Relaxed crystal structures

TlPb3Te3I (Pm-3m), relaxed in r2SCAN+rVV10:
{"group": "Pm-3m", "cell": {"a": 6.544}, "sites": [["Tl", "1a", 0, 0, 0], ["Pb", "3c", 0, 0.5, 0.5], ["Te", "3d", 0.5, 0, 0], ["I", "1b", 0.5, 0.5, 0.5]]}

TlPb2BiTe4 (Cmmm), relaxed in r2SCAN+rVV10:
{"group": "Cmmm", "cell": {"a": 9.269, "b": 13.004, "c": 4.56}, "sites": [["Tl", "2a", 0, 0, 0], ["Bi", "2b", 0.5, 0, 0], ["Pb", "4f", 0.25, 0.25, 0.5], ["Te", "4h", 0.2648, 0, 0.5], ["Te", "4i", 0, 0.2575, 0]]}

TlPb2YTe4 (P2/m), relaxed in r2SCAN+rVV10:
{"group": "P2/m", "cell": {"a": 7.996, "b": 4.543, "c": 7.833, "beta": 108.59}, "sites": [["Tl", "1a", 0, 0, 0], ["Pb", "1g", 0.5, 0, 0.5], ["Y", "1e", 0.5, 0.5, 0], ["Pb", "1f", 0, 0.5, 0.5], ["Te", "2n", 0.2665, 0.5, 0.2476], ["Te", "2m", 0.2668, 0, 0.7608]]}

TlCa2AsTe4 (Cmmm), relaxed in r2SCAN+rVV10:
{"group": "Cmmm", "cell": {"a": 9.017, "b": 12.612, "c": 4.38}, "sites": [["Tl", "2a", 0, 0, 0], ["As", "2b", 0.5, 0, 0], ["Ca", "4f", 0.25, 0.25, 0.5], ["Te", "4h", 0.2808, 0, 0.5], ["Te", "4i", 0, 0.2668, 0]]}

TlCa2SbTe4 (Cmmm), relaxed in LDA:
{"group": "Cmmm", "cell": {"a": 8.91, "b": 12.556, "c": 4.398}, "sites": [["Tl", "2a", 0, 0, 0], ["Sb", "2b", 0.5, 0, 0], ["Ca", "4f", 0.25, 0.25, 0.5], ["Te", "4h", 0.2644, 0, 0.5], ["Te", "4i", 0, 0.2584, 0]]}

TlCa2SbTe4 (P21/m), relaxed in r2SCAN+rVV10:
{"group": "P2_1/m", "cell": {"a": 9.116, "b": 4.469, "c": 12.87, "beta": 91.53}, "sites": [["Tl", "2e", 0.1149, 0.25, 0.1208], ["Sb", "2e", 0.6238, 0.25, 0.1224], ["Te", "2e", 0.3851, 0.75, 0.1164], ["Te", "2e", 0.8483, 0.75, 0.1359], ["Ca", "2e", 0.3677, 0.75, 0.376], ["Ca", "2e", 0.8735, 0.75, 0.3782], ["Te", "2e", 0.1243, 0.25, 0.3796], ["Te", "2e", 0.6162, 0.25, 0.3692]]}

TlCa2SbTe4 (C2/c), relaxed in r2SCAN+rVV10:
{"group": "C2/c", "cell": {"a": 9.176, "b": 17.915, "c": 7.763, "beta": 124.67}, "sites": [["Tl", "4e", 0, 0.0604, 0.25], ["Ca", "4e", 0, 0.3059, 0.25], ["Ca", "4e", 0, 0.8165, 0.25], ["Sb", "4e", 0, 0.5614, 0.25], ["Te", "8f", 0.2216, 0.435, 0.2299], ["Te", "8f", 0.2338, 0.3115, 0.75]]}
